Relaxed crystal structures

Pr2C2H (P21/m), relaxed in r2SCAN:
{"group": "P2_1/m", "cell": {"a": 7.675, "b": 3.723, "c": 7.336, "beta": 123.88}, "sites": [["Pr", "2e", 0.2263, 0.25, 0.2409], ["Pr", "2e", 0.2595, 0.25, 0.7642], ["C", "2e", 0.8473, 0.25, 0.0496], ["C", "2e", 0.6375, 0.25, 0.9265], ["H", "2e", 0.8019, 0.25, 0.5183]]}
